Relaxed surfaces of CdAg3O4 (Pm-3n)

Miller indices refer to the conventional cell with roughly a = 5.8 Å. A slab's termination, or an adsorbate's site, needn't be the most stable one. Unless it was free, the lattice is the bulk crystal's, which may come from another functional.

A (211) slab (30 Ag, 10 Cd and 40 O atoms), relaxed in r2SCAN with the first 24 atoms held:
80
Lattice="8.4329 0 0 0 10.3281 0 0 0 26.5718" pbc="T T F"
Ag 3.162 0.861 11.46
Ag 5.271 6.025 11.46
O 2.108 2.582 12.069
O 6.325 2.582 12.069
O 2.108 7.746 12.069
O 6.325 7.746 12.069
Ag 7.379 4.303 12.677
Ag 1.054 9.467 12.677
O 0 0.861 13.286
O 4.216 0.861 13.286
Ag 6.325 0.861 13.286
Cd 4.216 3.443 13.286
O 0 6.025 13.286
Ag 2.108 6.025 13.286
O 4.216 6.025 13.286
Cd 4.216 8.607 13.286
Ag 1.054 2.582 13.894
Ag 7.379 7.746 13.894
O 2.108 4.303 14.503
O 6.325 4.303 14.503
O 2.108 9.467 14.503
O 6.325 9.467 14.503
Ag 3.162 0.861 15.112
Ag 5.271 6.025 15.112
O 2.256 4.246 7.63
O 6.177 9.41 7.63
Ag 7.559 0.613 7.976
Ag 0.874 5.777 7.976
Ag 2.258 2.424 8.488
O 4.276 2.521 8.493
Cd 3.995 5.13 8.529
Ag 6.175 7.588 8.488
O 4.157 7.685 8.493
Cd 4.438 10.294 8.529
O 0.227 2.29 8.7
O 8.206 7.454 8.7
Ag 7.341 4.033 8.868
Ag 1.091 9.197 8.868
O 2.447 0.528 9.251
O 5.986 5.692 9.251
O 6.288 0.928 9.848
O 2.145 6.092 9.848
Ag 5.204 2.568 10.335
Ag 3.229 7.732 10.335
Cd 8.387 1.665 10.877
O 0.011 4.434 10.907
Cd 0.046 6.829 10.877
O 8.422 9.598 10.907
O 4.167 4.213 11.047
Ag 2.082 4.321 10.95
O 4.266 9.377 11.047
Ag 6.351 9.485 10.95
O 4.266 2.673 15.525
O 4.167 7.837 15.525
Ag 6.351 2.565 15.621
Ag 2.082 7.729 15.621
Cd 8.387 0.056 15.694
O 8.422 2.452 15.664
Cd 0.046 5.22 15.694
O 0.011 7.616 15.664
Ag 3.229 4.317 16.237
Ag 5.204 9.481 16.237
O 6.288 0.793 16.724
O 2.145 5.957 16.724
O 2.447 1.194 17.32
O 5.986 6.358 17.32
Ag 1.091 2.853 17.704
Ag 7.341 8.017 17.704
O 8.206 4.596 17.872
O 0.227 9.76 17.872
Cd 4.438 1.756 18.043
Cd 3.995 6.92 18.043
O 4.157 4.364 18.079
Ag 6.175 4.461 18.084
O 4.276 9.528 18.079
Ag 2.258 9.625 18.084
Ag 7.559 1.108 18.596
Ag 0.874 6.272 18.596
O 6.177 2.639 18.942
O 2.256 7.804 18.942

A (211) slab (30 Ag, 10 Cd and 40 O atoms), relaxed in r2SCAN with the first 32 atoms held:
80
Lattice="8.4329 0 0 0 10.3281 0 0 0 25.9632" pbc="T T F"
O 2.108 0.861 10.852
O 6.325 0.861 10.852
O 2.108 6.025 10.852
O 6.325 6.025 10.852
Ag 5.271 2.582 11.46
Ag 3.162 7.746 11.46
Cd 0 1.721 12.069
O 0 4.303 12.069
Ag 2.108 4.303 12.069
O 4.216 4.303 12.069
Cd 0 6.885 12.069
O 0 9.467 12.069
O 4.216 9.467 12.069
Ag 6.325 9.467 12.069
Ag 3.162 0.861 12.677
Ag 5.271 6.025 12.677
O 2.108 2.582 13.286
O 6.325 2.582 13.286
O 2.108 7.746 13.286
O 6.325 7.746 13.286
Ag 7.379 4.303 13.894
Ag 1.054 9.467 13.894
O 0 0.861 14.503
O 4.216 0.861 14.503
Ag 6.325 0.861 14.503
Cd 4.216 3.443 14.503
O 0 6.025 14.503
Ag 2.108 6.025 14.503
O 4.216 6.025 14.503
Cd 4.216 8.607 14.503
Ag 1.054 2.582 15.112
Ag 7.379 7.746 15.112
O 8.381 1.182 7.224
O 0.052 6.346 7.224
Ag 2.017 0.99 7.359
Ag 6.416 6.154 7.359
O 4.035 0.869 7.543
Cd 0.153 3.398 7.463
O 4.398 6.033 7.543
Cd 8.28 8.562 7.463
Ag 5.283 2.469 7.78
Ag 3.15 7.633 7.78
O 6.604 4.043 8.139
O 1.829 9.207 8.139
O 1.919 4.281 8.458
O 6.514 9.445 8.458
Ag 7.421 0.871 9.054
Ag 1.012 6.035 9.054
Cd 4.097 5.05 9.43
Cd 4.336 10.214 9.43
Ag 2.104 2.595 9.72
O 4.186 2.805 9.693
Ag 6.329 7.759 9.72
O 4.246 7.969 9.693
O 0.007 2.467 9.866
O 8.426 7.631 9.866
Ag 7.327 4.253 10.216
Ag 1.106 9.417 10.216
O 2.21 4.229 15.502
O 6.223 9.393 15.502
O 6.088 4.246 15.621
O 2.345 9.41 15.621
Ag 3.184 0.83 16.311
Ag 5.249 5.994 16.311
O 4.189 2.578 16.857
Ag 6.259 2.606 16.909
O 8.294 2.949 16.855
O 4.243 7.742 16.857
Ag 2.174 7.77 16.909
O 0.139 8.113 16.855
Cd 8.409 0.075 16.985
Cd 0.024 5.239 16.985
Ag 3.186 4.364 17.544
Ag 5.247 9.528 17.544
O 1.909 0.661 17.854
O 6.565 0.831 17.89
O 6.524 5.825 17.854
O 1.868 5.995 17.89
Ag 1.314 2.608 18.545
Ag 7.119 7.772 18.545

A (100) slab (24 Ag, 8 Cd and 32 O atoms), relaxed in r2SCAN with the first 26 atoms held:
64
Lattice="5.9629 0 0 0 11.9259 0 0 0 26.3259" pbc="T T F"
Ag 2.981 0 11.672
O 1.491 1.491 11.672
O 4.472 1.491 11.672
O 1.491 4.472 11.672
O 4.472 4.472 11.672
Ag 2.981 5.963 11.672
O 1.491 7.454 11.672
O 4.472 7.454 11.672
O 1.491 10.435 11.672
O 4.472 10.435 11.672
Cd 0 0 13.163
Ag 1.491 2.981 13.163
Ag 4.472 2.981 13.163
Cd 0 5.963 13.163
Ag 1.491 8.944 13.163
Ag 4.472 8.944 13.163
Ag 2.981 0 14.654
O 1.491 1.491 14.654
O 4.472 1.491 14.654
O 1.491 4.472 14.654
O 4.472 4.472 14.654
Ag 2.981 5.963 14.654
O 1.491 7.454 14.654
O 4.472 7.454 14.654
O 1.491 10.435 14.654
O 4.472 10.435 14.654
O 1.597 11.574 6.89
O 4.366 11.574 6.89
Cd 0 1.045 7.294
Ag 1.511 9.782 7.819
Ag 4.452 9.782 7.819
Ag 2.981 0.651 7.908
O 1.543 1.83 8.725
O 4.42 1.83 8.725
Ag 2.981 6.483 8.795
O 1.587 5.015 8.9
O 4.376 5.015 8.9
O 1.6 8.03 8.88
O 4.363 8.03 8.88
Cd 2.981 3.379 9.577
Ag 0 10.644 9.985
Ag 0 1.621 10.216
Ag 0 4.798 10.215
Ag 0 7.674 10.194
Cd 2.981 9.016 10.493
Cd 2.981 3.054 15.832
Ag 0 1.711 16.132
Ag 0 7.584 16.11
Ag 0 10.761 16.111
Ag 0 4.681 16.341
Cd 2.981 9.342 16.749
O 1.6 2.067 17.446
O 4.363 2.067 17.446
O 1.587 10.978 17.426
O 4.376 10.978 17.426
Ag 2.981 0.52 17.531
O 1.543 7.793 17.601
O 4.42 7.793 17.601
Ag 2.981 6.614 18.418
Ag 1.511 3.819 18.507
Ag 4.452 3.819 18.507
Cd 0 7.008 19.032
O 1.597 5.611 19.436
O 4.366 5.611 19.436

A (111) slab (18 Ag, 6 Cd and 24 O atoms), relaxed in r2SCAN with the first 16 atoms held:
48
Lattice="8.4329 0 0 4.2164 7.3031 0 0 0 23.8675" pbc="T T F"
O 2.108 1.217 10.643
O 6.325 1.217 10.643
Ag 7.379 3.043 10.643
O 4.216 4.869 10.643
O 8.433 4.869 10.643
Ag 10.541 4.869 10.643
Ag 7.379 6.694 10.643
Cd 4.216 2.434 11.503
O 0 0 12.364
O 4.216 0 12.364
Ag 6.325 0 12.364
Ag 1.054 1.826 12.364
O 2.108 3.652 12.364
O 6.325 3.652 12.364
Ag 5.271 5.477 12.364
Cd 8.433 4.869 13.225
O 0 0 7.207
Ag 2.102 0.015 7.28
Ag 7.369 1.812 7.28
Ag 3.179 5.476 7.28
O 6.581 3.73 7.493
O 10.345 3.834 7.493
O 8.373 7.042 7.493
Cd 8.433 4.869 7.957
Ag 5.225 0.615 8.988
Ag 2.136 2.471 8.988
Ag 5.288 4.218 8.988
O 8.554 2.293 9.082
O 6.141 6.051 9.082
O 10.603 6.262 9.082
O 4.216 2.434 9.159
Cd 0 0 9.706
O 4.216 2.434 13.828
Ag 3.112 0.667 14.059
O 8.356 2.198 14.106
Ag 6.3 2.361 14.059
Ag 3.238 4.275 14.059
O 10.785 6.137 14.106
O 6.158 6.271 14.106
Cd 0 0 14.832
O 8.433 4.869 15.457
Ag 9.592 3.129 15.775
Ag 6.347 4.735 15.775
Ag 9.36 6.743 15.775
O 6.075 1.317 15.903
O 2.319 1.384 15.903
O 4.255 4.603 15.903
Cd 4.216 2.434 16.325

A (221) slab (36 Ag, 12 Cd and 48 O atoms), relaxed in r2SCAN with the first 37 atoms held:
96
Lattice="8.4329 0 0 4.2164 12.6493 0 0 0 26.3259" pbc="T T F"
O 2.108 1.405 11.175
O 6.325 1.405 11.175
O 4.216 7.73 11.175
Ag 6.325 7.73 11.175
O 8.433 7.73 11.175
Cd 8.433 2.811 11.672
Ag 9.487 5.973 11.672
Ag 11.595 12.298 11.672
O 2.108 4.216 12.169
O 6.325 4.216 12.169
O 4.216 10.541 12.169
Ag 6.325 10.541 12.169
O 8.433 10.541 12.169
Ag 5.271 2.46 12.666
Cd 4.216 5.622 12.666
Ag 3.162 8.784 12.666
Ag 2.108 0.703 13.163
O 4.216 0.703 13.163
O 8.433 0.703 13.163
O 6.325 7.027 13.163
O 10.541 7.027 13.163
Ag 7.379 5.271 13.66
Cd 8.433 8.433 13.66
Ag 9.487 11.595 13.66
Ag 2.108 3.514 14.157
O 4.216 3.514 14.157
O 8.433 3.514 14.157
O 6.325 9.838 14.157
O 10.541 9.838 14.157
Ag 7.379 1.757 14.654
Ag 5.271 8.082 14.654
Cd 4.216 11.244 14.654
O 2.108 0 15.151
O 6.325 0 15.151
Ag 2.108 6.325 15.151
O 4.216 6.325 15.151
O 8.433 6.325 15.151
O 2.135 3.049 7.322
Ag 3.032 1.173 7.71
Cd 3.852 4.162 7.754
O 5.831 4.675 7.858
Ag 6.101 6.678 8.075
Ag 10.545 12.112 8.211
O 8.441 12.176 8.214
O 10.303 5.749 8.349
Ag 7.543 10.321 8.503
O 4.156 11.782 8.471
Ag 9.428 3.914 8.758
Cd 8.751 7.235 8.838
O 6.829 8.396 8.927
Ag 6.383 2.194 9.072
O 4.276 2.149 9.304
O 8.499 2.187 9.348
O 10.688 8.573 9.262
Ag 1.038 0.356 9.704
Ag 3.143 6.734 9.73
Cd 4.058 9.977 9.716
Ag 6.234 4.801 10.107
O 8.374 4.821 10.24
O 6.296 11.308 10.227
O 10.387 11.29 10.32
O 4.111 5.004 10.367
Cd 4.239 0.07 10.534
Ag 3.171 3.173 10.727
Ag 9.485 9.507 10.732
Ag 5.298 4.551 15.541
Ag 7.396 10.905 15.605
Cd 4.277 1.317 15.754
O 8.338 9.077 15.934
O 6.165 2.754 15.978
O 2.088 2.775 16.204
Ag 10.415 9.124 16.223
O 4.083 8.953 16.316
Ag 7.321 7.333 16.547
Ag 1.023 0.983 16.658
O 6.439 5.516 16.934
O 4.315 11.735 16.923
Cd 8.589 4.125 16.987
O 8.564 11.915 17.034
O 2.174 5.554 17.108
Ag 10.648 11.837 17.228
Ag 3.216 3.839 17.62
Cd 4.248 6.91 17.583
Ag 5.261 10.036 17.592
O 8.315 2.09 17.906
O 4.139 2.031 18.048
O 6.135 8.25 18.022
Ag 6.266 2.031 18.118
O 10.019 8.684 18.291
Cd 8.207 9.739 18.485
Ag 3.079 0.261 18.563
Ag 9.229 6.772 18.642
O 4.276 5.086 18.833
O 6.539 10.956 18.878
Ag 6.309 4.901 18.989
O 8.321 4.98 19.036
